Relaxed structures: amorphous SiO2/HfO2 with an oxide layer of 75% W and 25% Th

Each slab has the added oxide between SiO2 below and HfO2 above. Learned potentials melted, quenched and relaxed it. DFT then relaxed only its middle, for up to 12 steps.

A slab (Hf24O118Si24Th2W6), relaxed in r2SCAN:
174
Lattice="10.5 0 0 0 10.5 0 0 0 30" pbc="T T F"
O 1.002 2.716 5.137
O 2.104 0.169 5.199
O 2.278 7.878 5.158
O 9.487 4.816 5.254
O 1.642 5.239 5.265
O 3.65 2.209 5.402
O 10.461 9.365 5.461
Si 0.465 4.179 5.679
Si 1.547 9.244 5.74
Si 2.14 1.703 5.751
O 4.192 6.049 5.844
O 9.032 7.354 5.844
O 7.857 9.764 5.807
O 6.905 5.936 5.902
Si 2.596 6.413 5.863
O 5.622 3.816 6.001
Si 8.516 5.862 6.115
O 6.033 1.217 6.173
Si 4.952 2.414 6.349
Si 9.152 8.893 6.273
Si 5.515 5.344 6.516
Si 6.982 0.121 6.876
O 0.287 3.91 7.269
O 1.738 9.137 7.344
O 2.01 1.713 7.387
O 2.138 6.531 7.418
O 8.753 5.523 7.679
O 6.092 9.52 7.705
O 8.085 0.843 7.859
O 4.447 2.524 7.9
O 9.304 9.105 7.908
O 5.449 5.414 8.152
Si 2.284 7.912 8.241
O 3.814 0.083 8.267
Si 3.244 1.565 8.43
Si 9.769 4.477 8.369
O 3.886 8.082 8.489
Si 4.805 9.402 8.677
O 8.74 3.33 8.948
Si 8.888 10.341 8.879
O 1.361 7.627 9.529
O 10.212 0.478 9.591
Si 5.673 5.517 9.719
O 0.019 4.984 9.751
O 3.01 1.936 9.977
O 6.511 4.225 10.153
O 5.263 9.674 10.189
O 7.936 9.967 10.168
Si 7.861 3.368 10.314
O 6.368 6.853 10.442
O 4.283 5.79 10.598
O 7.315 1.923 10.765
O 2.747 9.256 10.77
Si 1.516 8.232 11.005
Si 0.012 0.201 11.182
Si 7.751 0.519 11.414
Si 10.186 4.861 11.362
O 0.224 9.112 11.419
Si 4.199 9.55 11.389
Si 2.825 1.542 11.534
O 8.835 3.967 11.471
O 1.326 0.971 11.641
Si 5.157 6.81 11.579
O 3.962 0.487 12.086
O 9.237 0.658 12.066
O 9.979 6.301 12.068
O 1.837 7.238 12.22
O 4.665 8.231 12.186
O 0.866 4.217 12.305
O 6.693 0.177 12.619
O 2.919 2.772 12.556
O 5.503 5.947 12.875
Si 1.683 3.365 13.427
W 0.477 6.943 13.603
O 0.631 2.114 13.869
O 7.78 5.97 14.22
O 9.745 8.034 14.187
W 6.221 0.908 14.336
O 4.712 1.777 14.595
O 7.427 2.042 14.739
O 0.083 5.564 14.661
W 6.012 6.015 14.663
O 1.848 7.604 14.757
O 2.187 3.838 14.88
O 5.154 7.564 15.032
O 5.231 4.519 15.142
W 0.482 1.607 15.618
O 6.159 10.178 15.617
O 9.632 0.496 15.734
Hf 8.839 6.733 15.817
O 2.096 1.171 16.317
O 8.103 8.549 16.293
O 10.488 3.011 16.517
O 6.792 6.426 16.482
Th 3.912 3.101 16.552
O 0.932 9.319 16.564
W 2.036 7.844 16.666
Hf 6.089 8.408 16.737
O 8.867 4.936 16.811
O 2.48 6.079 16.804
O 0.153 6.88 16.8
O 3.621 8.775 16.905
Hf 0.757 4.9 17.035
Hf 9.326 9.739 17.497
O 5.765 4.025 17.62
O 8.027 2.466 17.788
O 2.342 3.863 17.939
W 7.543 4.097 17.853
O 4.252 1.391 17.956
Hf 2.403 10.408 18.176
O 7.743 10.435 18.35
O 0.257 0.381 18.42
O 6.154 8.12 18.651
O 9.355 8.139 18.719
O 1.78 8.251 18.666
O 0.221 4.866 18.917
O 2.221 1.387 19.483
O 7.902 4.624 19.505
O 3.632 6.037 19.579
O 3.822 9.933 19.602
Hf 4.34 1.476 19.999
Hf 2.426 4.549 19.962
Hf 7.779 0.858 20.155
Hf 0.304 8.049 20.187
Hf 7.75 8.126 20.227
Hf 0.423 1.168 20.317
O 9.205 2.3 20.272
Th 4.398 7.872 20.278
O 6.233 2.072 20.38
O 3.821 3.283 20.378
Hf 9.673 4.662 20.596
O 9.164 9.8 20.614
O 9.215 6.654 20.712
O 1.201 6.261 20.832
O 6.367 6.767 20.842
O 6.481 9.736 20.827
O 1.19 9.787 20.846
O 0.951 3.181 20.865
O 2.629 1.136 22.438
O 7.876 1.132 22.426
O 2.632 4.633 22.445
O 7.879 4.638 22.428
O 2.629 8.129 22.438
O 7.877 8.13 22.433
O 0.104 1.134 22.628
O 5.349 1.124 22.626
O 0.105 4.631 22.632
O 5.354 4.627 22.635
O 0.104 8.132 22.626
O 5.353 8.125 22.632
Hf 1.222 2.882 22.926
Hf 6.465 2.876 22.91
Hf 1.223 6.382 22.923
Hf 6.471 6.377 22.92
Hf 1.22 9.881 22.918
Hf 6.466 9.877 22.915
Hf 3.885 1.123 24.023
Hf 9.132 1.131 24.012
Hf 3.888 4.624 24.028
Hf 9.132 4.631 24.015
Hf 3.885 8.123 24.023
Hf 9.135 8.131 24.015
O 2.593 2.876 24.401
O 5.036 2.871 24.445
O 7.84 2.883 24.377
O 10.28 2.88 24.447
O 2.593 6.383 24.4
O 7.842 6.382 24.394
O 10.282 6.383 24.441
O 2.593 9.88 24.389
O 5.036 9.873 24.448
O 7.841 9.887 24.384
O 10.282 9.881 24.441
O 5.036 6.373 24.45

A slab (Hf24O118Si24Th2W6), relaxed in r2SCAN:
174
Lattice="10.5 0 0 0 10.5 0 0 0 31" pbc="T T F"
O 3.56 4.599 5.434
O 1.228 3.155 5.637
O 6.222 5.467 5.689
O 5.62 2.829 5.761
O 1.014 5.761 5.787
O 0.452 0.403 6.032
O 6.392 0.08 6.146
Si 5.069 4.354 6.081
Si 2.032 4.522 6.086
O 8.871 6.285 6.102
O 6.923 8.059 6.21
O 0.21 8.219 6.292
Si 7.275 6.494 6.444
Si 0.953 1.858 6.598
Si 10.4 6.647 6.589
Si 6.131 1.59 6.713
Si 7.186 9.444 7.024
Si 10.399 9.663 6.965
O 8.786 9.761 7.135
O 2.431 1.623 7.208
O 7.603 1.926 7.272
O 10.278 2.245 7.652
O 4.848 4.446 7.688
O 2.263 4.556 7.698
O 5.017 1.381 7.866
O 8.531 4.134 8.028
O 7.056 6.276 8.035
Si 8.781 2.547 8.16
O 0.083 6.417 8.199
Si 3.51 1.493 8.4
O 0.661 9.747 8.41
O 6.623 9.384 8.56
Si 3.548 4.322 8.657
Si 7.683 5.137 8.966
O 3.064 0.186 9.209
O 3.448 2.837 9.305
Si 1.463 6.437 9.386
Si 1.814 9.638 9.51
O 2.974 5.615 9.562
O 1.999 7.998 9.572
O 8.737 2.059 9.686
O 8.658 6.088 9.843
O 6.829 4.324 10.094
Si 6.523 9.372 10.179
O 7.062 0.307 10.688
O 0.634 5.847 10.672
O 4.99 9.119 10.657
O 1.159 10.302 10.806
Si 8.204 1.369 11.039
O 7.406 8.283 10.999
Si 9.579 5.93 11.137
Si 7.351 4.067 11.647
O 9.466 0.773 11.838
O 7.44 2.482 11.945
O 8.863 4.649 11.876
O 9.474 7.219 12.108
Si 4.566 8.604 12.15
Si 0.442 0.228 12.16
O 4.881 7.012 12.275
O 2.967 8.761 12.37
Si 8.098 8.004 12.457
O 6.215 4.686 12.626
O 1.325 1.34 12.968
O 0.511 9.395 13.104
Si 5.832 6.157 13.267
O 8.245 9.323 13.341
O 5.345 9.482 13.259
O 7.211 6.996 13.396
O 2.875 4.693 13.523
Si 1.966 8.905 13.631
O 1.84 7.475 14.392
Si 1.891 1.118 14.486
O 0.232 4.952 14.501
W 1.819 5.602 14.592
O 2.495 10.097 14.614
O 5.127 5.841 14.668
Th 6.806 10.146 14.751
O 2.903 2.236 14.968
O 8.282 1.337 15.109
Th 4.469 3.818 15.307
O 0.493 1.057 15.403
O 7.149 4.249 15.592
O 5.629 1.597 15.763
O 2.588 5.093 16.128
O 5.793 8.773 16.326
W 9.496 0.896 16.402
O 8.903 9.635 16.407
W 8.331 4.462 16.845
O 9.253 6.031 16.769
O 9.281 2.928 16.936
O 0.705 8.752 16.977
O 3.535 8.392 17.352
W 5.496 1.603 17.621
O 4.833 3.291 17.562
O 7.305 0.789 17.749
O 4.175 0.56 17.833
O 7.404 7.495 17.828
Hf 9.415 7.884 17.816
W 5.677 7.964 17.903
O 10.407 0.776 17.965
O 4.743 6.354 17.962
W 1.992 8.327 18.143
O 7.325 4.624 18.309
O 0.709 6.861 18.455
O 5.781 9.269 19.202
O 1.946 9.665 19.347
O 9.206 9.396 19.383
O 5.987 1.703 19.627
O 1.831 1.885 19.693
O 2.671 7.326 19.74
Hf 7.56 0.367 19.799
O 9.118 6.894 19.773
Hf 0.436 0.541 19.929
O 9.383 4.449 19.887
Hf 4.128 5.808 19.875
O 9.146 1.576 19.97
O 5.941 6.945 19.955
O 2.451 4.661 20.141
Hf 7.5 5.498 20.24
Hf 0.517 5.579 20.208
O 5.454 4.449 20.38
Hf 2.163 2.906 21.286
Hf 9.217 8.285 21.278
O 7.455 9.411 21.303
Hf 5.849 2.755 21.358
Hf 9.303 3.01 21.392
Hf 5.692 8.358 21.379
Hf 2.339 8.48 21.409
O 0.48 9.441 21.391
O 4.026 9.442 21.492
O 7.561 4.064 21.619
O 0.525 4.14 21.687
O 0.529 6.905 21.708
O 7.456 1.523 21.791
O 0.488 1.613 21.821
O 3.991 2.09 21.792
O 4.046 6.816 21.768
O 7.615 6.861 21.851
O 2.262 2.79 23.466
O 5.764 2.793 23.463
O 9.256 2.796 23.467
O 2.278 8.039 23.459
O 5.771 8.042 23.459
O 9.264 8.044 23.465
O 2.267 0.264 23.655
O 5.771 0.267 23.654
O 9.269 0.266 23.657
O 2.27 5.512 23.658
O 5.77 5.514 23.661
O 9.27 5.518 23.668
Hf 0.518 1.38 23.948
Hf 4.018 1.381 23.943
Hf 7.518 1.385 23.946
Hf 0.522 6.627 23.948
Hf 4.022 6.63 23.945
Hf 7.519 6.633 23.951
Hf 2.272 9.292 25.044
Hf 5.771 9.295 25.043
Hf 9.27 9.296 25.048
Hf 2.268 4.043 25.051
Hf 5.767 4.044 25.051
Hf 9.266 4.045 25.055
O 0.512 2.748 25.421
O 4.017 2.75 25.418
O 7.511 2.751 25.424
O 0.527 7.998 25.415
O 4.026 8.001 25.416
O 7.516 8.003 25.423
O 0.522 5.19 25.481
O 4.016 5.193 25.476
O 7.517 5.195 25.48
O 0.52 10.439 25.474
O 4.019 10.443 25.468
O 7.521 10.445 25.471

A slab (Hf24O118Si24Th2W6), relaxed in r2SCAN:
174
Lattice="10.5 0 0 0 10.5 0 0 0 31" pbc="T T F"
O 8.038 7.598 5.466
O 9.515 9.741 5.488
O 1.297 8.131 5.551
O 1.598 0.231 5.716
O 1.614 5.299 5.668
O 8.597 4.931 5.851
O 6.602 9.758 5.945
O 2.584 2.646 5.965
Si 0.568 9.525 6.049
Si 8.099 9.102 6.096
O 4.185 0.449 6.426
Si 8.619 6.443 6.43
Si 1.216 6.733 6.392
Si 2.69 1.112 6.548
O 0.085 3.268 6.463
Si 1.607 3.85 6.473
O 10.165 6.702 6.831
Si 9.147 3.828 6.927
O 7.977 2.748 7.093
Si 5.559 10.349 7.084
O 2.138 6.81 7.727
O 8.351 9.051 7.707
O 0.426 9.484 7.675
O 6.371 1.012 7.831
O 7.773 6.522 7.802
O 2.039 4.202 7.992
O 2.243 1.185 8.118
O 9.152 0.88 8.293
Si 7.746 1.691 8.288
O 5.19 9.317 8.316
O 9.245 4.48 8.435
Si 9.56 9.828 8.463
Si 2.451 5.575 8.74
Si 8.066 5.465 8.983
O 4.051 5.562 8.985
O 6.657 4.666 9.062
Si 2.632 1.128 9.705
O 4.188 0.726 9.786
Si 5.02 9.848 9.832
O 7.521 2.017 9.892
Si 5.291 5.093 9.898
O 9.669 9.322 9.965
O 1.587 5.695 10.056
O 2.486 2.607 10.34
O 8.707 6.105 10.301
O 4.253 8.684 10.613
O 6.387 10.232 10.579
O 4.732 3.824 10.72
O 1.904 0.128 10.779
O 5.479 6.324 10.973
Si 7.191 1.024 11.154
Si 3.37 3.349 11.448
Si 9.324 9.441 11.538
Si 1.794 5.875 11.635
Si 4.453 7.479 11.651
O 8.478 0.29 11.799
Si 9.239 6.455 11.799
O 2.947 6.948 11.937
O 8.717 8.01 12.007
O 0.339 6.337 12.123
O 2.43 4.459 12.19
Si 1.409 0.154 12.36
O 6.475 1.802 12.37
O 0.165 9.647 12.373
O 3.965 2.44 12.689
O 1.25 1.687 12.806
O 8.483 5.523 12.83
O 5.191 7.842 13.001
Si 5.533 2.706 13.325
O 5.816 4.259 13.294
Th 6.636 6.304 13.731
O 2.237 10.029 13.695
Th 2.399 2.263 14.624
O 5.296 2.208 14.846
O 0.924 4.034 14.861
O 7.915 7.622 14.939
O 0.128 8.945 15.233
Si 1.488 9.784 15.192
O 1.215 0.805 15.688
O 5.739 5.797 15.858
O 8.817 3.916 16.059
W 10.381 4.596 16.205
O 2.562 9.049 16.206
O 3.831 0.639 16.259
O 10.249 6.373 16.268
Hf 9.173 8.116 16.257
O 3.349 3.264 16.598
O 5.07 8.27 16.595
O 8.153 9.915 16.764
Hf 5.06 2.08 16.893
O 7.138 2.075 17.262
W 5.837 6.698 17.373
W 3.946 9.617 17.375
O 7.535 7.041 17.595
O 0.738 4.091 17.722
W 8.211 0.778 17.881
O 9.918 1.215 18.06
O 5.315 0.312 18.156
O 5.221 5.286 18.37
O 9.887 8.338 18.357
Hf 2.546 3.546 18.472
O 4.383 2.609 18.825
O 2.944 9.691 18.779
O 4.858 7.842 18.904
O 7.917 0.225 19.564
O 1.644 2.313 19.759
O 1.53 7.099 19.787
O 3.003 4.685 20.005
W 10.394 7.899 19.984
O 6.605 2.934 20.093
O 9.338 2.924 20.132
Hf 10.358 1.334 20.207
O 9.509 6.345 20.178
O 6.582 6.499 20.228
Hf 5.247 1.294 20.305
Hf 5.281 4.523 20.328
O 0.561 9.791 20.302
O 5.849 9.673 20.528
W 5.284 7.874 20.685
O 3.522 0.737 21.123
O 4.416 6.207 21.331
O 8.977 8.421 21.3
O 4.402 3.033 21.421
O 3.64 8.416 21.392
Hf 2.396 6.333 21.506
Hf 2.475 2.848 21.609
Hf 8.01 2.961 21.621
Hf 2.164 9.854 21.586
Hf 8.057 6.237 21.69
Hf 7.696 9.975 21.65
O 9.018 0.991 21.782
O 6.524 4.67 22.035
O 1.175 1.207 22.062
O 6.441 1.155 22.054
O 1.526 4.607 22.109
O 9.014 4.62 22.109
O 1.166 7.982 22.102
O 6.549 8.043 22.17
O 2.41 2.865 23.754
O 7.662 2.864 23.758
O 2.412 6.365 23.751
O 7.664 6.364 23.757
O 2.412 9.865 23.752
O 7.662 9.865 23.756
O 5.132 2.863 23.948
O 10.382 2.865 23.949
O 5.136 6.364 23.948
O 10.383 6.365 23.948
O 5.134 9.865 23.949
O 10.384 9.865 23.945
Hf 0.998 1.116 24.236
Hf 6.25 1.115 24.241
Hf 0.998 4.616 24.235
Hf 6.249 4.613 24.239
Hf 0.999 8.115 24.233
Hf 6.25 8.114 24.238
Hf 3.661 2.862 25.339
Hf 8.912 2.864 25.342
Hf 3.662 6.363 25.335
Hf 8.913 6.364 25.341
Hf 3.662 9.863 25.338
Hf 8.915 9.863 25.34
O 2.367 1.116 25.71
O 7.619 1.117 25.716
O 2.366 4.619 25.709
O 7.617 4.616 25.715
O 2.368 8.118 25.708
O 7.618 8.117 25.714
O 4.809 1.114 25.765
O 10.06 1.113 25.762
O 4.807 4.612 25.761
O 10.059 4.615 25.763
O 4.809 8.113 25.761
O 10.061 8.115 25.761

A slab (Hf24O118Si24Th2W6), relaxed in r2SCAN:
174
Lattice="10.5 0 0 0 10.5 0 0 0 31" pbc="T T F"
O 6.117 7.909 5.52
O 3.55 8.438 5.458
O 8.722 7.001 5.691
O 0.806 8.001 5.653
O 2.307 5.9 5.9
O 5.354 0.035 6.118
Si 2.321 7.546 6.081
Si 4.986 8.916 6.145
O 6.654 5.325 6.161
Si 7.18 6.887 6.251
O 6.625 2.439 6.522
Si 10.06 7.42 6.557
Si 6.469 0.862 7.042
O 7.717 10.283 6.986
O 0.992 3.598 7.094
Si 6.401 3.985 7.103
Si 1.484 5.181 7.148
O 0.138 6.085 7.318
O 9.618 8.591 7.609
O 4.889 4.062 7.673
O 7.299 7.582 7.736
O 2.421 7.739 7.695
O 4.834 8.659 7.751
Si 8.091 9.01 7.974
O 7.447 4.266 8.303
Si 1.266 2.675 8.428
O 2.571 5.163 8.374
O 0.709 1.144 8.541
Si 3.432 8.661 8.545
O 2.777 10.134 8.538
O 2.889 2.609 8.619
O 6.251 1.048 8.667
Si 3.678 4.028 8.74
Si 1.63 0.172 9.473
O 7.61 9.427 9.456
O 0.627 3.449 9.701
Si 7.397 4.693 9.948
O 0.701 9.46 9.938
Si 6.785 0.232 9.973
O 3.655 8.187 10.041
O 8.72 5.596 10.077
O 4.095 3.994 10.289
O 5.363 0.033 10.712
O 2.515 0.739 10.722
O 6.207 5.556 10.751
O 7.919 0.946 10.875
O 7.544 3.426 10.945
O 9.872 7.624 11.096
Si 0.599 3.588 11.311
Si 0.516 8.705 11.336
Si 3.976 0.455 11.447
Si 9.514 6.096 11.383
Si 3.389 8.161 11.636
O 0.262 5.128 11.664
Si 8.303 2.244 11.754
O 9.905 2.597 11.837
Si 3.696 3.394 11.764
O 2.079 3.36 11.948
O 1.813 7.895 11.858
O 4.257 1.908 12.112
O 4.249 6.909 12.101
Si 5.368 5.747 12.164
O 3.725 9.603 12.321
O 0.115 9.852 12.389
O 7.164 8.702 12.515
O 4.55 4.427 12.681
O 8.63 6.105 12.75
O 7.714 1.984 13.247
O 6.212 6.272 13.472
W 7.766 7.554 13.607
Si 10.279 9.733 13.955
O 9.382 8.379 14.118
O 9.576 0.591 14.399
Si 8.102 1.229 14.641
O 3.322 8.098 14.785
O 1.125 9.549 14.808
O 7.191 0.083 15.296
O 7.082 7.823 15.283
O 8.275 2.396 15.786
Th 5.014 6.947 15.801
O 6.365 4.467 15.947
W 2.255 8.833 16.107
O 3.209 10.19 16.697
O 2.378 3.45 16.819
O 0.474 6.01 16.857
O 5.444 8.867 17.008
Hf 7.354 9.528 17.042
O 4.268 5.191 17.061
O 2.979 7.347 17.07
O 8.81 8.008 17.144
O 0.844 8.667 17.322
O 8.895 0.417 17.426
O 10.364 3.026 17.474
O 1.052 0.857 17.624
W 8.82 2.245 17.558
W 6.058 4.53 17.66
Hf 2.397 5.471 17.836
O 6.308 6.397 17.93
W 10.082 7.065 18.038
O 7.765 3.685 18.067
O 6.278 0.481 18.221
W 1.784 2.446 18.153
O 5.327 3.116 18.435
Hf 4.449 10.111 18.417
O 3.317 1.67 18.827
O 9.001 5.972 19.016
O 1.488 4.027 19.098
O 1.194 6.581 19.131
Hf 0.748 10.128 19.228
O 4.733 8.42 19.447
O 7.486 8.767 19.433
O 2.543 9.444 19.39
O 8.807 1.835 19.492
O 10.075 8.498 19.452
O 3.452 5.43 19.661
Hf 6.284 7.213 19.863
O 1.131 1.669 20.088
O 6.392 5.134 20.227
Th 6.465 1.742 20.252
O 4.692 0.329 20.482
Hf 1.241 5.392 20.814
Hf 3.137 1.711 21.027
Hf 8.61 5.21 21.017
Hf 8.776 8.895 21.012
O 10.185 10.411 21.028
O 10.246 3.902 21.065
Hf 3.498 8.584 21.092
Hf 9.744 1.95 21.248
O 4.842 2.97 21.161
Hf 4.498 4.996 21.23
O 10.151 6.456 21.306
O 4.962 7.032 21.443
O 7.667 7.093 21.505
O 7.632 0.075 21.556
O 7.837 3.266 21.572
O 2.445 3.679 21.613
O 2.32 7.027 21.608
O 2.473 10.415 21.695
O 3.632 1.741 23.222
O 8.881 1.738 23.221
O 3.633 5.229 23.221
O 8.881 5.235 23.22
O 3.635 8.73 23.216
O 8.887 8.732 23.22
O 1.102 1.733 23.411
O 6.353 1.735 23.415
O 1.103 5.232 23.412
O 6.354 5.233 23.417
O 1.107 8.733 23.419
O 6.358 8.731 23.409
Hf 2.222 3.484 23.703
Hf 7.471 3.484 23.703
Hf 2.222 6.982 23.699
Hf 7.474 6.982 23.702
Hf 2.219 10.485 23.701
Hf 7.471 10.485 23.697
Hf 4.884 1.733 24.807
Hf 10.133 1.733 24.805
Hf 4.884 5.231 24.808
Hf 10.135 5.232 24.806
Hf 4.887 8.73 24.8
Hf 10.134 8.732 24.808
O 0.782 3.481 25.229
O 3.589 3.49 25.181
O 6.033 3.48 25.232
O 8.839 3.49 25.178
O 0.784 6.98 25.228
O 3.591 6.983 25.171
O 6.034 6.985 25.229
O 8.841 6.985 25.178
O 0.778 10.485 25.23
O 3.587 10.486 25.172
O 6.029 10.48 25.222
O 8.835 10.487 25.173

A slab (Hf24O118Si24Th2W6), relaxed in r2SCAN:
174
Lattice="10.5 0 0 0 10.5 0 0 0 30" pbc="T T F"
O 10.174 3.996 5.003
O 0.719 6.55 5.071
O 10.313 9.225 5.164
O 7.575 3.194 5.305
O 9.475 1.37 5.395
O 2.319 4.42 5.382
O 6.128 1.006 5.481
Si 0.816 5 5.636
Si 9.132 2.937 5.712
O 4.923 3.544 5.656
Si 0.765 8.012 5.775
O 2.261 8.677 5.835
O 4.152 6.164 5.924
Si 10.264 0.127 6.048
Si 6.217 2.586 5.982
O 5.412 8.695 6.058
O 3.888 0.28 6.234
Si 3.755 4.588 6.154
O 1.303 0.606 6.264
Si 5.433 10.312 6.375
Si 2.505 10.096 6.637
Si 4.936 7.294 6.8
O 0.504 5.069 7.234
O 6.242 6.45 7.248
O 9.269 3.171 7.316
O 0.287 7.834 7.319
O 9.679 10.195 7.511
O 6.409 2.52 7.608
O 3.454 4.271 7.718
O 8.171 8.088 7.669
O 6.099 10.469 7.858
Si 9.75 4.507 8.101
O 4.032 7.667 8.105
Si 9.619 8.668 8.069
O 8.523 5.543 8.227
Si 7.463 6.754 8.24
O 2.544 9.824 8.229
Si 6.594 1.3 8.669
O 3.285 1.918 9.012
Si 3.357 8.77 9.129
Si 3.298 3.562 9.186
O 7.951 0.96 9.498
O 9.898 8.592 9.626
O 9.998 4.247 9.667
O 1.925 4.025 9.833
O 6.992 6.914 9.768
O 5.62 1.55 9.912
O 4.132 9.901 10.039
Si 4.103 1.03 10.131
O 2.503 7.867 10.116
O 4.349 3.899 10.423
Si 0.69 4.512 10.736
Si 7.85 0.592 11.092
O 0.888 6.104 11.078
Si 9.747 8.853 11.2
Si 7.336 6.949 11.323
Si 1.734 7.42 11.453
O 6.586 10.106 11.469
O 9.233 10.345 11.486
O 3.707 1.619 11.594
O 8.635 7.809 11.727
Si 4.164 3.183 11.913
O 0.665 8.583 11.894
O 7.79 1.91 12.012
O 7.709 5.498 11.996
O 6.034 7.559 12.03
O 0.426 3.794 12.127
Si 5.921 9.089 12.561
O 5.59 3.134 12.703
O 2.75 7.266 12.684
O 3.139 3.89 12.905
O 4.397 9.26 13.028
Si 6.877 2.376 13.252
W 8.229 5.209 13.755
O 7.001 9.168 13.798
O 7.76 3.472 14.117
O 9.918 5.484 14.142
Th 1.329 3.908 14.182
O 6.611 1.147 14.265
O 0.169 2.071 14.333
W 3.298 8.178 14.312
O 7.331 6.257 14.736
O 2.061 9.391 14.762
O 9.415 10.054 14.773
O 2.78 6.583 15.115
W 7.688 10.271 15.101
Hf 0.788 0.536 15.287
O 4.681 8.373 15.387
O 2.445 1.888 15.595
O 8.021 1.301 16.382
O 7.212 9.245 16.415
O 1.172 4.665 16.543
O 6.588 3.656 16.829
O 3.8 3.934 16.929
O 0.032 0.684 17.014
O 9.218 3.991 16.984
Hf 2.76 5.879 17.128
O 4.849 1.176 17.265
W 3.253 2.015 17.266
W 7.995 2.762 17.405
O 3.273 7.709 17.524
O 5.717 6.101 17.574
Th 5.338 8.252 17.756
O 2.369 0.648 17.956
Hf 0.332 4.286 18.369
Hf 5.295 4.393 18.396
O 1.721 2.877 18.452
O 1.151 6.214 18.554
O 9.375 2.439 18.934
O 6.696 9.899 18.928
Hf 0.294 0.464 18.98
O 6.854 2.572 19.007
O 3.656 5.46 18.966
O 1.324 9.214 19.112
O 9.363 9.392 19.149
O 4.127 2.581 19.177
O 9.066 6.014 19.196
O 4.184 9.654 19.195
Hf 5.287 0.817 19.518
Hf 0.056 7.695 19.533
O 6.55 5.02 20.042
O 6.894 7.563 20.3
O 1.256 4.335 20.412
O 1.503 0.929 20.516
Hf 7.857 9.532 20.502
Hf 2.545 2.711 20.551
Hf 2.659 5.952 20.644
W 7.907 6.032 20.614
Hf 2.759 9.416 20.584
Hf 8.134 2.342 20.663
O 9.272 0.718 20.984
O 6.739 0.844 20.951
O 1.346 7.559 20.958
O 3.961 0.752 21.101
O 8.829 4.286 21.118
O 3.85 7.698 21.068
O 9.175 7.662 21.118
O 3.797 4.263 21.196
O 2.724 2.498 22.727
O 7.975 2.5 22.731
O 2.715 5.984 22.73
O 7.965 5.984 22.731
O 2.723 9.488 22.728
O 7.974 9.488 22.729
O 5.249 2.493 22.924
O 10.498 2.49 22.921
O 5.241 5.992 22.93
O 10.492 5.986 22.926
O 5.245 9.489 22.925
O 10.499 9.485 22.918
Hf 4.134 0.743 23.213
Hf 9.385 0.737 23.211
Hf 4.128 4.241 23.216
Hf 9.375 4.237 23.217
Hf 4.128 7.739 23.217
Hf 9.38 7.735 23.214
Hf 1.466 2.489 24.309
Hf 6.717 2.492 24.314
Hf 1.461 5.985 24.313
Hf 6.712 5.99 24.317
Hf 1.465 9.485 24.309
Hf 6.715 9.489 24.311
O 0.317 0.735 24.736
O 2.756 0.741 24.678
O 5.568 0.741 24.739
O 8.008 0.742 24.678
O 0.311 4.236 24.743
O 2.752 4.238 24.687
O 5.561 4.241 24.745
O 8.002 4.241 24.692
O 0.314 7.738 24.741
O 2.753 7.737 24.684
O 5.563 7.744 24.747
O 8.005 7.737 24.682
